Relaxed structures from a DFT study of an adlayer of N(CH3)2 on Si-terminated C49-TiSi2(021) (axes a < c < b)

They can include metastable forms and reference structures, such as a clean host or a free molecule. Learned potentials proposed many of the starting structures, and made any amorphous part.

A slab (C14H42N7Si60Ti30), relaxed in rev-vdW-DF2 with the first 50 atoms held:
153
Lattice="11.7086 0 0 -1.6479 11.592 0 0 0 25" pbc="T T F"
Si 1.822 2.099 6
Si 10.859 4.418 6
Si 8.188 6.736 6
Si 5.517 9.055 6
Si 2.845 11.373 6
Si 8.806 2.053 6.371
Si 6.135 4.371 6.371
Si 3.464 6.689 6.371
Si 0.793 9.008 6.371
Si 9.83 11.326 6.371
Ti 7.108 0.096 7.026
Ti 4.437 2.414 7.026
Ti 1.766 4.732 7.026
Ti -0.906 7.051 7.026
Ti 8.132 9.369 7.026
Ti 11.299 2.226 7.299
Ti 8.627 4.544 7.299
Ti 5.956 6.863 7.299
Ti 3.285 9.181 7.299
Ti 0.614 11.499 7.299
Si 9.6 0.269 7.954
Si 6.929 2.587 7.954
Si 4.258 4.906 7.954
Si 1.586 7.224 7.954
Si -1.085 9.543 7.954
Si 4.876 0.222 8.325
Si 2.205 2.541 8.325
Si -0.466 4.859 8.325
Si 8.571 7.177 8.325
Si 5.9 9.496 8.325
Si 0.732 0.844 9.162
Si 9.77 3.162 9.162
Si 7.098 5.481 9.162
Si 4.427 7.799 9.162
Si 1.756 10.117 9.162
Si 7.717 0.797 9.533
Si 5.045 3.115 9.533
Si 2.374 5.434 9.533
Si -0.297 7.752 9.533
Si 8.74 10.07 9.533
Ti 3.347 1.158 10.188
Ti 0.676 3.477 10.188
Ti 9.713 5.795 10.188
Ti 7.042 8.114 10.188
Ti 4.371 10.432 10.188
Ti 10.209 0.97 10.46
Ti 7.538 3.289 10.46
Ti 4.866 5.607 10.46
Ti 2.195 7.926 10.46
Ti -0.476 10.244 10.46
Si 5.861 1.352 11.134
Si 3.166 3.655 11.113
Si 0.499 5.982 11.137
Si 9.545 8.295 11.119
Si 6.882 10.621 11.137
Si 1.135 1.29 11.497
Si 10.127 3.591 11.5
Si 7.496 5.92 11.499
Si 4.791 8.227 11.475
Si 2.134 10.538 11.486
Si 3.3 6.531 12.278
Si 9.741 11.188 12.326
Si 8.677 1.936 12.372
Si 6.018 4.248 12.353
Si 0.692 8.865 12.371
Si 3.94 1.832 12.76
Si 1.229 4.143 12.8
Si 10.264 6.45 12.803
Si 7.62 8.79 12.822
Si 4.981 11.136 12.867
Ti 5.878 6.769 13.247
Ti 11.252 2.125 13.287
Ti 3.218 9.087 13.307
Ti 0.564 11.418 13.294
Ti 8.512 4.458 13.358
Ti 3.776 4.343 13.548
Ti 10.134 9.003 13.582
Ti 7.542 11.363 13.581
Ti 6.435 2.07 13.696
Ti 1.05 6.674 13.701
Si 4.677 0.033 14.245
Si 2.051 2.334 14.182
Si 11.003 4.597 14.238
Si 8.396 7.025 14.242
Si 5.702 9.21 14.227
Si 3.532 6.758 14.566
Si 6.128 4.517 14.838
Si 0.807 9.071 14.843
Si 9.927 11.352 14.797
Si 8.935 2.081 14.852
N 5.475 1.061 15.554
N 0.104 5.555 15.591
H 3.849 2.399 15.891
H 1.68 4.15 15.885
H 10.168 6.881 15.885
H 5.522 11.412 15.909
N 5.937 9.2 15.962
H 7.929 9.855 15.983
H 3.873 9.166 16.338
C 6.499 0.497 16.44
C 4.668 1.918 16.437
H 1.279 11.454 16.364
H 8.752 4.337 16.538
C 0.997 4.779 16.474
N 5.972 5.117 16.522
C -0.807 6.316 16.473
N 1.377 9.369 16.504
N -1.375 11.542 16.509
N 9.21 2.303 16.598
H 3.957 4.479 16.603
H 7.782 6.184 16.708
C 7.19 9.397 16.656
H 7.074 1.338 16.839
H 1.722 1.484 16.849
H 0.038 2.034 16.8
H 5.335 2.689 16.845
C 4.819 8.914 16.835
H 10.001 9.493 16.84
H 1.897 7.379 16.931
H 9.591 0.293 17.029
H 7.637 8.455 17.021
C 0.686 1.203 17.12
H 1.603 5.461 17.091
H -0.235 7.031 17.071
H 4.766 7.849 17.125
C 1.609 10.677 17.063
H 0.406 4.134 17.15
C 4.709 4.977 17.229
H 10.372 5.639 17.162
H 4.258 1.345 17.287
C 8.839 3.521 17.266
C 6.903 5.904 17.306
H 2.681 10.816 17.286
H 4.391 11.561 17.295
C 10.145 10.421 17.415
C 9.353 1.223 17.549
H 4.294 5.964 17.512
C 1.711 8.328 17.452
H 7.037 10.056 17.53
H 6.423 6.833 17.654
H 7.863 3.415 17.785
H 4.899 9.509 17.763
H 9.59 3.8 18.033
H 2.624 8.593 18.014
H 1.072 10.825 18.019
H -0.695 10.267 18.074
H 9.264 10.562 18.073
H 0.639 1.124 18.219
H 8.434 1.075 18.154
H 4.831 4.394 18.166
H 7.244 5.364 18.211
H 0.913 8.178 18.209
H 10.161 1.441 18.269

A slab (C14H42N7Si60Ti30), relaxed in rev-vdW-DF2 with the first 50 atoms held:
153
Lattice="11.7086 0 0 -1.6479 11.592 0 0 0 25" pbc="T T F"
Si 1.822 2.099 6
Si 10.859 4.418 6
Si 8.188 6.736 6
Si 5.517 9.055 6
Si 2.845 11.373 6
Si 8.806 2.053 6.371
Si 6.135 4.371 6.371
Si 3.464 6.689 6.371
Si 0.793 9.008 6.371
Si 9.83 11.326 6.371
Ti 7.108 0.096 7.026
Ti 4.437 2.414 7.026
Ti 1.766 4.732 7.026
Ti -0.906 7.051 7.026
Ti 8.132 9.369 7.026
Ti 11.299 2.226 7.299
Ti 8.627 4.544 7.299
Ti 5.956 6.863 7.299
Ti 3.285 9.181 7.299
Ti 0.614 11.499 7.299
Si 9.6 0.269 7.954
Si 6.929 2.587 7.954
Si 4.258 4.906 7.954
Si 1.586 7.224 7.954
Si -1.085 9.543 7.954
Si 4.876 0.222 8.325
Si 2.205 2.541 8.325
Si -0.466 4.859 8.325
Si 8.571 7.177 8.325
Si 5.9 9.496 8.325
Si 0.732 0.844 9.162
Si 9.77 3.162 9.162
Si 7.098 5.481 9.162
Si 4.427 7.799 9.162
Si 1.756 10.117 9.162
Si 7.717 0.797 9.533
Si 5.045 3.115 9.533
Si 2.374 5.434 9.533
Si -0.297 7.752 9.533
Si 8.74 10.07 9.533
Ti 3.347 1.158 10.188
Ti 0.676 3.477 10.188
Ti 9.713 5.795 10.188
Ti 7.042 8.114 10.188
Ti 4.371 10.432 10.188
Ti 10.209 0.97 10.46
Ti 7.538 3.289 10.46
Ti 4.866 5.607 10.46
Ti 2.195 7.926 10.46
Ti -0.476 10.244 10.46
Si 5.839 1.339 11.107
Si 3.157 3.669 11.137
Si 6.881 10.614 11.134
Si 0.516 5.982 11.157
Si 9.556 8.292 11.156
Si 1.095 1.267 11.476
Si 10.137 3.572 11.487
Si 7.467 5.91 11.465
Si 4.804 8.234 11.479
Si 2.155 10.559 11.484
Si 8.68 1.905 12.344
Si 5.976 4.208 12.269
Si 3.346 6.557 12.313
Si 0.691 8.869 12.324
Si 9.671 11.154 12.295
Si 4.937 11.112 12.745
Si 3.907 1.838 12.801
Si 10.324 6.434 12.913
Si 7.633 8.797 12.909
Si 1.192 4.144 12.953
Ti 8.505 4.432 13.25
Ti 0.551 11.396 13.242
Ti 11.206 2.088 13.315
Ti 5.898 6.782 13.27
Ti 3.229 9.109 13.288
Ti 6.448 2.037 13.554
Ti 3.763 4.416 13.575
Ti 1.183 6.748 13.645
Ti 10.218 8.999 13.603
Ti 7.412 11.355 13.689
Si 4.681 0.018 14.179
Si 2.038 2.233 14.27
Si 8.34 6.87 14.254
Si 5.653 9.323 14.252
Si 10.834 4.489 14.353
Si 6.206 4.482 14.559
Si 9.923 11.419 14.583
Si 8.818 2.153 14.834
Si 3.611 6.794 14.752
Si 0.923 9.123 14.803
N 6.371 10.428 15.559
H 1.689 5.007 15.693
H 0.899 6.663 15.704
H 6.485 0.304 15.819
H 9.851 8.829 15.837
H 4.674 2.428 15.864
N 2.565 2.625 15.938
N -0.416 4.991 15.972
N 8.639 7.063 15.976
H 7.835 8.983 15.963
C 0.871 5.606 16.121
H 0.452 11.566 16.24
H -0.987 7.345 16.327
C 9.763 7.868 16.41
C 5.469 11.225 16.413
C 3.837 2.235 16.546
H 0.548 2.879 16.499
N 3.823 6.864 16.512
N 0.962 9.551 16.536
C 7.354 9.82 16.465
N 8.835 2.269 16.622
H 6.895 6.077 16.571
H 3.689 4.785 16.698
H 3.823 8.944 16.699
H 3.865 1.167 16.83
H 10.64 1.211 16.849
H 7.02 3.33 16.767
H 8.114 10.558 16.761
C 1.52 2.673 16.959
H 9.592 4.38 17.005
C 7.755 6.59 17.023
H 4.82 10.578 17.025
C 0.443 10.804 17.03
H 7.732 0.237 17.085
C 10.564 4.83 17.209
H 1.113 5.777 17.181
C 4.239 8.062 17.206
C 4.032 5.653 17.276
H 1.725 7.74 17.29
H 5.338 8.161 17.252
C 7.736 2.795 17.408
H 6.857 9.452 17.381
H -0.603 10.717 17.406
C 9.828 1.628 17.461
H 1.452 1.718 17.514
H 3.999 2.83 17.463
H 5.096 5.483 17.541
H 9.625 8.205 17.454
H 7.365 7.428 17.629
C 1.172 8.62 17.629
H 1.74 3.466 17.698
H 10.418 5.798 17.72
H 8.248 5.886 17.713
H 7.181 1.992 17.939
H -0.592 4.181 17.916
H 1.062 11.168 17.874
H 9.389 0.803 18.061
H 0.221 8.293 18.099
H 10.262 2.341 18.187
H 8.1 3.495 18.187
H 3.461 5.689 18.227
H 3.866 8.058 18.247
H 1.768 9.106 18.424

A slab (C14H42N7Si60Ti30), relaxed in rev-vdW-DF2 with the first 50 atoms held:
153
Lattice="11.7086 0 0 -1.6479 11.592 0 0 0 25" pbc="T T F"
Si 1.822 2.099 6
Si 10.859 4.418 6
Si 8.188 6.736 6
Si 5.517 9.055 6
Si 2.845 11.373 6
Si 8.806 2.053 6.371
Si 6.135 4.371 6.371
Si 3.464 6.689 6.371
Si 0.793 9.008 6.371
Si 9.83 11.326 6.371
Ti 7.108 0.096 7.026
Ti 4.437 2.414 7.026
Ti 1.766 4.732 7.026
Ti -0.906 7.051 7.026
Ti 8.132 9.369 7.026
Ti 11.299 2.226 7.299
Ti 8.627 4.544 7.299
Ti 5.956 6.863 7.299
Ti 3.285 9.181 7.299
Ti 0.614 11.499 7.299
Si 9.6 0.269 7.954
Si 6.929 2.587 7.954
Si 4.258 4.906 7.954
Si 1.586 7.224 7.954
Si -1.085 9.543 7.954
Si 4.876 0.222 8.325
Si 2.205 2.541 8.325
Si -0.466 4.859 8.325
Si 8.571 7.177 8.325
Si 5.9 9.496 8.325
Si 0.732 0.844 9.162
Si 9.77 3.162 9.162
Si 7.098 5.481 9.162
Si 4.427 7.799 9.162
Si 1.756 10.117 9.162
Si 7.717 0.797 9.533
Si 5.045 3.115 9.533
Si 2.374 5.434 9.533
Si -0.297 7.752 9.533
Si 8.74 10.07 9.533
Ti 3.347 1.158 10.188
Ti 0.676 3.477 10.188
Ti 9.713 5.795 10.188
Ti 7.042 8.114 10.188
Ti 4.371 10.432 10.188
Ti 10.209 0.97 10.46
Ti 7.538 3.289 10.46
Ti 4.866 5.607 10.46
Ti 2.195 7.926 10.46
Ti -0.476 10.244 10.46
Si 5.848 1.334 11.11
Si 3.173 3.669 11.122
Si 0.499 5.983 11.122
Si 6.893 10.61 11.146
Si 9.551 8.3 11.156
Si 1.092 1.277 11.493
Si 10.175 3.604 11.489
Si 7.463 5.911 11.482
Si 4.797 8.219 11.489
Si 2.143 10.578 11.491
Si 8.707 1.909 12.344
Si 5.985 4.208 12.281
Si 0.686 8.896 12.336
Si 3.341 6.559 12.366
Si 9.709 11.216 12.39
Si 3.925 1.844 12.762
Si 1.251 4.156 12.794
Si 10.267 6.469 12.836
Si 4.967 11.096 12.771
Si 7.645 8.755 12.899
Ti 8.57 4.419 13.23
Ti 11.217 2.168 13.324
Ti 5.849 6.754 13.327
Ti 3.207 9.124 13.267
Ti 0.564 11.435 13.298
Ti 6.477 2.017 13.558
Ti 1.093 6.699 13.583
Ti 10.218 9.029 13.617
Ti 3.752 4.368 13.661
Ti 7.481 11.297 13.714
Si 4.719 0.055 14.169
Si 2.038 2.312 14.227
Si 5.656 9.258 14.221
Si -0.601 4.721 14.25
Si 8.33 6.78 14.293
Si 6.242 4.434 14.566
Si 8.846 2.092 14.811
Si 0.91 9.061 14.828
Si 3.389 6.769 14.859
Si 9.915 11.389 14.884
N 2.909 3.273 15.544
N 6.494 10.203 15.558
H 8.121 8.882 15.714
H 4.566 1.952 15.83
H 10.436 7.928 15.828
H 1.351 4.688 15.894
N 8.765 6.639 15.998
H 4.888 11.532 15.989
H 2.28 0.444 16.285
C 3.947 2.659 16.398
C 2.071 4.074 16.449
H 5.685 6.99 16.447
C 7.414 9.391 16.366
H 3.366 9.505 16.379
N 8.964 2.633 16.494
N 1.268 9.444 16.526
C 5.664 10.957 16.511
N 0.211 0.18 16.586
H 11.061 2.728 16.634
H 7.218 5.357 16.643
N 3.611 6.927 16.611
C 9.87 7.352 16.582
H 2.628 11.085 16.72
H 4.603 3.459 16.782
H 6.937 2.215 16.85
H 10.268 4.292 16.856
C 2.544 9.994 16.925
C 1.509 0.615 17.048
H 2.74 4.726 17.012
H 10.602 6.652 17.035
H 6.865 8.653 16.973
H 7.977 10.036 17.045
H 7.952 0.064 17.065
C 10.168 3.207 17.064
C 8.008 6.001 17.05
H 1.573 6.82 17.12
H 1.521 3.443 17.171
C 4.912 6.929 17.223
H 5.193 10.273 17.24
H 9.937 0.373 17.28
H 1.48 1.688 17.305
H 3.498 2.137 17.26
H -0.687 9.608 17.322
C 7.821 2.586 17.389
H 9.526 8.044 17.375
C 2.555 6.919 17.601
C 0.309 9.243 17.604
C 10.955 0.24 17.667
H 8.68 5.382 17.668
H 7.546 6.746 17.729
H 7.563 3.572 17.808
H 5.09 6.005 17.816
H 5.033 7.788 17.916
H 0.224 8.183 17.902
H 1.812 0.085 17.966
H 2.714 9.848 18.005
H 8.013 1.909 18.247
H 10.181 3.063 18.158
H 2.564 7.84 18.206
H 11.173 1.101 18.321
H 2.684 6.081 18.317
H 9.346 10.93 18.314
H 0.625 9.795 18.501

A slab (C16H48N8Si60Ti30), relaxed in rev-vdW-DF2 with the first 50 atoms held:
162
Lattice="11.7086 0 0 -1.6479 11.592 0 0 0 25" pbc="T T F"
Si 1.822 2.099 6
Si 10.859 4.418 6
Si 8.188 6.736 6
Si 5.517 9.055 6
Si 2.845 11.373 6
Si 8.806 2.053 6.371
Si 6.135 4.371 6.371
Si 3.464 6.689 6.371
Si 0.793 9.008 6.371
Si 9.83 11.326 6.371
Ti 7.108 0.096 7.026
Ti 4.437 2.414 7.026
Ti 1.766 4.732 7.026
Ti -0.906 7.051 7.026
Ti 8.132 9.369 7.026
Ti 11.299 2.226 7.299
Ti 8.627 4.544 7.299
Ti 5.956 6.863 7.299
Ti 3.285 9.181 7.299
Ti 0.614 11.499 7.299
Si 9.6 0.269 7.954
Si 6.929 2.587 7.954
Si 4.258 4.906 7.954
Si 1.586 7.224 7.954
Si -1.085 9.543 7.954
Si 4.876 0.222 8.325
Si 2.205 2.541 8.325
Si -0.466 4.859 8.325
Si 8.571 7.177 8.325
Si 5.9 9.496 8.325
Si 0.732 0.844 9.162
Si 9.77 3.162 9.162
Si 7.098 5.481 9.162
Si 4.427 7.799 9.162
Si 1.756 10.117 9.162
Si 7.717 0.797 9.533
Si 5.045 3.115 9.533
Si 2.374 5.434 9.533
Si -0.297 7.752 9.533
Si 8.74 10.07 9.533
Ti 3.347 1.158 10.188
Ti 0.676 3.477 10.188
Ti 9.713 5.795 10.188
Ti 7.042 8.114 10.188
Ti 4.371 10.432 10.188
Ti 10.209 0.97 10.46
Ti 7.538 3.289 10.46
Ti 4.866 5.607 10.46
Ti 2.195 7.926 10.46
Ti -0.476 10.244 10.46
Si 3.166 3.658 11.149
Si 6.854 10.624 11.144
Si 5.847 1.344 11.151
Si 0.515 5.985 11.166
Si 9.565 8.271 11.15
Si 1.088 1.271 11.444
Si 10.134 3.578 11.472
Si 7.482 5.913 11.457
Si 4.806 8.235 11.47
Si 2.129 10.523 11.484
Si 9.643 11.134 12.247
Si 8.68 1.907 12.34
Si 5.982 4.217 12.26
Si 3.354 6.555 12.323
Si 0.691 8.858 12.339
Si 7.672 8.776 12.829
Si 3.909 1.769 12.895
Si 1.205 4.153 12.899
Si 4.863 11.139 12.902
Si 10.332 6.4 12.969
Ti 11.202 2.065 13.234
Ti 8.524 4.431 13.242
Ti 5.922 6.804 13.241
Ti 0.458 11.401 13.206
Ti 3.245 9.053 13.315
Ti 6.498 2.117 13.62
Ti 3.789 4.431 13.565
Ti 10.219 9.001 13.559
Ti 1.202 6.761 13.671
Ti 7.43 11.342 13.65
Si 1.929 2.251 14.232
Si 5.748 9.258 14.196
Si 10.859 4.369 14.342
Si 8.359 6.864 14.306
Si 2.731 11.36 14.379
Si 6.25 4.587 14.53
Si 9.912 11.412 14.518
Si 8.931 2.179 14.847
Si 3.677 6.791 14.793
Si 0.904 9.224 14.836
H 5.014 2.437 15.246
H 1.576 5.512 15.372
N 6.611 10.27 15.488
H 6.541 1.498 15.634
H 8.337 9.098 15.608
H 3.79 3.879 15.718
H 0.35 6.849 15.696
C 5.462 1.685 15.919
N 2.151 2.538 15.946
N 4.677 0.492 15.961
N -0.325 4.822 15.953
C 0.695 5.818 15.993
H 10.399 7.978 15.994
H 4.737 11.034 16.022
N 8.622 6.832 16.065
C 7.682 9.662 16.266
H 3.822 9.093 16.42
C 5.744 10.977 16.433
C 3.051 3.519 16.466
H 6.838 5.828 16.532
N 4.017 7.006 16.54
H -0.27 11.253 16.525
H 7.771 0.393 16.614
H 0.424 1.542 16.572
N 0.689 9.399 16.619
N 8.945 2.174 16.661
C 9.693 7.546 16.725
H 8.28 10.437 16.76
H 10.425 0.701 16.867
H 5.533 2.172 16.9
H 7.4 3.587 16.886
H 2.514 4.396 16.859
C 1.25 2.12 16.994
H 4.797 5.091 17.017
H 1.11 5.938 17.002
C 7.62 6.42 17.022
H 7.263 9.008 17.048
C 4.247 8.326 17.082
C 10.671 4.578 17.193
H 9.643 4.953 17.157
H 1.866 7.758 17.212
H 5.328 8.514 17.198
C -0.153 10.412 17.215
C 4.424 0.012 17.304
H 3.66 3.118 17.302
H 2.308 10.62 17.26
H 10.626 3.513 17.416
H 10.262 6.884 17.394
H 9.313 8.365 17.361
H 5.701 10.441 17.395
C 9.758 1.309 17.49
C 8.012 2.905 17.492
H 0.828 2.998 17.508
C 4.407 5.994 17.506
H 7.127 7.281 17.513
H -1.16 10.035 17.482
C 1.148 8.47 17.631
H 3.756 0.704 17.85
H 1.769 1.51 17.758
H 8.067 5.813 17.832
H 3.713 11.526 17.89
H 7.339 2.212 18.041
H -0.507 5.075 18.023
H 9.133 0.625 18.099
H 0.311 7.91 18.094
H 3.789 8.441 18.082
H 0.305 10.795 18.147
H 10.375 1.883 18.212
H 3.57 5.703 18.172
H 5.209 6.38 18.158
H 8.539 3.498 18.265
H 1.647 9.018 18.458

A slab (C16H48N8Si60Ti30), relaxed in rev-vdW-DF2 with the first 50 atoms held:
162
Lattice="11.7086 0 0 -1.6479 11.592 0 0 0 25" pbc="T T F"
Si 1.822 2.099 6
Si 10.859 4.418 6
Si 8.188 6.736 6
Si 5.517 9.055 6
Si 2.845 11.373 6
Si 8.806 2.053 6.371
Si 6.135 4.371 6.371
Si 3.464 6.689 6.371
Si 0.793 9.008 6.371
Si 9.83 11.326 6.371
Ti 7.108 0.096 7.026
Ti 4.437 2.414 7.026
Ti 1.766 4.732 7.026
Ti -0.906 7.051 7.026
Ti 8.132 9.369 7.026
Ti 11.299 2.226 7.299
Ti 8.627 4.544 7.299
Ti 5.956 6.863 7.299
Ti 3.285 9.181 7.299
Ti 0.614 11.499 7.299
Si 9.6 0.269 7.954
Si 6.929 2.587 7.954
Si 4.258 4.906 7.954
Si 1.586 7.224 7.954
Si -1.085 9.543 7.954
Si 4.876 0.222 8.325
Si 2.205 2.541 8.325
Si -0.466 4.859 8.325
Si 8.571 7.177 8.325
Si 5.9 9.496 8.325
Si 0.732 0.844 9.162
Si 9.77 3.162 9.162
Si 7.098 5.481 9.162
Si 4.427 7.799 9.162
Si 1.756 10.117 9.162
Si 7.717 0.797 9.533
Si 5.045 3.115 9.533
Si 2.374 5.434 9.533
Si -0.297 7.752 9.533
Si 8.74 10.07 9.533
Ti 3.347 1.158 10.188
Ti 0.676 3.477 10.188
Ti 9.713 5.795 10.188
Ti 7.042 8.114 10.188
Ti 4.371 10.432 10.188
Ti 10.209 0.97 10.46
Ti 7.538 3.289 10.46
Ti 4.866 5.607 10.46
Ti 2.195 7.926 10.46
Ti -0.476 10.244 10.46
Si 9.568 8.275 11.14
Si 6.852 10.632 11.149
Si 5.848 1.344 11.152
Si 3.158 3.658 11.156
Si 0.521 5.981 11.157
Si 1.089 1.267 11.449
Si 7.468 5.912 11.444
Si 10.139 3.565 11.473
Si 4.802 8.243 11.465
Si 2.126 10.524 11.487
Si 8.683 1.9 12.347
Si 5.977 4.219 12.268
Si 3.358 6.557 12.321
Si 0.693 8.855 12.342
Si 9.639 11.125 12.255
Si 7.659 8.799 12.833
Si 3.907 1.772 12.9
Si 1.181 4.158 12.918
Si 10.356 6.373 12.916
Si 4.863 11.141 12.909
Ti 8.51 4.422 13.21
Ti 5.902 6.812 13.225
Ti 0.451 11.399 13.218
Ti 11.214 2.053 13.254
Ti 3.248 9.052 13.316
Ti 6.499 2.125 13.617
Ti 3.791 4.432 13.563
Ti 10.228 8.971 13.572
Ti 1.224 6.769 13.656
Ti 7.423 11.349 13.678
Si 8.334 6.847 14.153
Si 5.735 9.271 14.229
Si 1.948 2.276 14.259
Si 10.761 4.33 14.393
Si 2.725 11.36 14.371
Si 6.256 4.614 14.542
Si 9.905 11.386 14.527
Si 3.671 6.775 14.804
Si 0.922 9.195 14.847
Si 8.933 2.225 14.868
H 5.041 2.459 15.26
H 1.6 4.986 15.507
N 6.571 10.286 15.544
H 6.547 1.453 15.575
H 0.789 6.603 15.708
H 9.954 8.7 15.732
H 8.191 9.015 15.705
N 4.663 0.504 15.947
C 5.483 1.673 15.898
H 3.795 3.84 15.878
N 8.675 6.974 15.867
N 2.125 2.538 15.989
N -0.443 4.861 15.989
H -0.935 7.154 16.044
C 0.823 5.52 16.065
H 4.709 11.088 16.053
C 9.854 7.703 16.247
C 7.632 9.685 16.339
H 0.355 1.556 16.474
N 4.059 6.998 16.542
H 3.773 9.078 16.456
C 5.71 11.014 16.473
H -0.196 11.265 16.549
C 3.107 3.378 16.613
N 0.679 9.365 16.625
H 7.764 0.419 16.662
N 8.932 2.249 16.683
H 6.713 7.099 16.651
H 8.306 10.457 16.734
H 10.419 0.782 16.905
H 5.61 2.128 16.886
H 7.296 3.558 16.906
C 7.69 6.648 16.879
C 1.135 2.146 16.962
H 9.424 4.736 16.957
H 4.917 5.105 16.96
H 7.525 5.561 16.964
H 1.17 5.631 17.104
C 4.202 8.315 17.121
H 2.63 4.196 17.172
C 10.477 4.866 17.201
H 1.795 7.675 17.2
H 7.211 9.127 17.195
C -0.132 10.404 17.224
H 2.318 10.613 17.243
C 4.382 0.03 17.288
H 3.732 2.826 17.342
H 9.824 7.982 17.313
H 5.267 8.549 17.294
H 0.658 3.033 17.413
H 5.643 10.48 17.435
C 9.774 1.419 17.52
C 7.953 2.919 17.513
C 4.518 5.989 17.48
H -1.163 10.071 17.464
C 1.09 8.397 17.622
H 10.587 5.821 17.742
H 3.659 0.689 17.802
H 1.581 1.553 17.784
H 5.301 0.006 17.904
H 10.777 4.064 17.903
H 8.024 7.011 17.865
H 7.324 2.183 18.059
H 5.334 6.393 18.106
H 0.231 7.844 18.056
H 3.698 8.387 18.103
H 9.163 0.756 18.168
H 10.406 2.026 18.197
H 3.719 5.667 18.177
H 0.319 10.748 18.174
H 8.435 3.544 18.291
H 1.589 8.909 18.471

A slab (C16H48N8Si60Ti30), relaxed in rev-vdW-DF2 with the first 50 atoms held:
162
Lattice="11.7086 0 0 -1.6479 11.592 0 0 0 25" pbc="T T F"
Si 1.822 2.099 6
Si 10.859 4.418 6
Si 8.188 6.736 6
Si 5.517 9.055 6
Si 2.845 11.373 6
Si 8.806 2.053 6.371
Si 6.135 4.371 6.371
Si 3.464 6.689 6.371
Si 0.793 9.008 6.371
Si 9.83 11.326 6.371
Ti 7.108 0.096 7.026
Ti 4.437 2.414 7.026
Ti 1.766 4.732 7.026
Ti -0.906 7.051 7.026
Ti 8.132 9.369 7.026
Ti 11.299 2.226 7.299
Ti 8.627 4.544 7.299
Ti 5.956 6.863 7.299
Ti 3.285 9.181 7.299
Ti 0.614 11.499 7.299
Si 9.6 0.269 7.954
Si 6.929 2.587 7.954
Si 4.258 4.906 7.954
Si 1.586 7.224 7.954
Si -1.085 9.543 7.954
Si 4.876 0.222 8.325
Si 2.205 2.541 8.325
Si -0.466 4.859 8.325
Si 8.571 7.177 8.325
Si 5.9 9.496 8.325
Si 0.732 0.844 9.162
Si 9.77 3.162 9.162
Si 7.098 5.481 9.162
Si 4.427 7.799 9.162
Si 1.756 10.117 9.162
Si 7.717 0.797 9.533
Si 5.045 3.115 9.533
Si 2.374 5.434 9.533
Si -0.297 7.752 9.533
Si 8.74 10.07 9.533
Ti 3.347 1.158 10.188
Ti 0.676 3.477 10.188
Ti 9.713 5.795 10.188
Ti 7.042 8.114 10.188
Ti 4.371 10.432 10.188
Ti 10.209 0.97 10.46
Ti 7.538 3.289 10.46
Ti 4.866 5.607 10.46
Ti 2.195 7.926 10.46
Ti -0.476 10.244 10.46
Si 5.864 1.337 11.149
Si 3.182 3.638 11.1
Si 0.484 6 11.125
Si 9.556 8.312 11.166
Si 6.877 10.626 11.158
Si 1.109 1.29 11.483
Si 10.121 3.594 11.487
Si 7.477 5.87 11.478
Si 4.783 8.223 11.454
Si 2.106 10.545 11.477
Si 3.295 6.503 12.239
Si 9.701 11.199 12.339
Si 8.682 1.916 12.368
Si 6.026 4.201 12.354
Si 0.666 8.865 12.361
Si 1.264 4.162 12.705
Si 3.964 1.79 12.811
Si 10.261 6.495 12.927
Si 7.649 8.761 12.883
Si 4.938 11.075 12.924
Ti 5.842 6.723 13.193
Ti 3.172 9.075 13.246
Ti 11.229 2.169 13.274
Ti 0.507 11.421 13.271
Ti 8.542 4.428 13.353
Ti 3.788 4.333 13.528
Ti 1.123 6.662 13.639
Ti 7.519 11.364 13.641
Ti 6.494 2.056 13.676
Ti 10.22 9.097 13.689
Si 2 2.34 14.09
Si -0.574 4.6 14.203
Si 5.626 9.064 14.182
Si 8.198 6.795 14.316
Si 2.91 11.522 14.283
Si 3.596 6.796 14.501
Si 9.909 11.561 14.823
Si 8.91 2.157 14.893
Si 6.098 4.491 14.875
Si 0.989 9.089 14.868
N 0.416 5.482 15.499
H 8.573 9.402 15.613
H 2.152 4.249 15.685
H 7.469 10.912 15.704
H 3.88 2.4 15.757
H 10.211 8.609 15.761
H 5.761 11.507 15.788
N 5.003 0.596 15.88
H 10.425 6.61 15.94
N 5.949 9.395 15.861
N 8.498 7.33 15.961
C 9.129 8.603 16.119
C 6.435 10.709 16.134
C 1.441 4.808 16.307
H 2.334 0.387 16.37
H 10.9 3.486 16.4
C -0.388 6.256 16.446
C 4.474 1.821 16.479
H 3.942 10.272 16.533
N 0.233 0.242 16.55
N 5.875 4.79 16.648
H 4.024 5.792 16.584
H 3.195 8.051 16.593
N 1.322 9.011 16.637
H 1.529 1.928 16.736
N 9.219 2.286 16.661
H 5.695 7.478 16.663
H 5.292 2.458 16.821
H 0.191 7.112 16.806
C 1.498 0.839 16.931
H 8.609 5.458 16.896
H 1.991 5.573 16.87
C 3.602 11.223 16.949
H 0.988 4.111 17.036
C 5.864 8.508 16.999
C 8.422 6.507 17.149
H -0.458 9.972 17.111
C 10.289 3.083 17.213
H 7.616 3.783 17.168
H 9.228 8.884 17.177
H 6.588 10.842 17.211
H 7.398 1.457 17.328
C 4.645 5.211 17.277
H -0.68 5.632 17.307
C 2.402 8.322 17.301
H 3.841 1.58 17.352
H 8.518 11.088 17.388
H 2.669 11.054 17.516
C 6.705 4.153 17.641
H 4.038 4.348 17.63
H 7.443 6.577 17.641
H 6.807 8.525 17.57
C 0.353 9.445 17.616
H 6.004 0.007 17.663
C 8.388 1.725 17.714
H 5.057 8.802 17.698
C 9.481 11.489 17.698
H 9.89 3.925 17.816
H 2.05 7.396 17.805
H 10.959 2.509 17.876
H 9.191 6.816 17.877
H 1.685 0.683 18.007
H 6.185 3.308 18.133
H 2.842 8.956 18.096
H 8.836 0.837 18.19
H 4.86 5.84 18.165
H -0.064 8.59 18.194
H 9.971 10.726 18.338
H 10.946 0.762 18.356
H 0.814 10.127 18.36
H 8.25 2.458 18.528
H 6.971 4.851 18.459
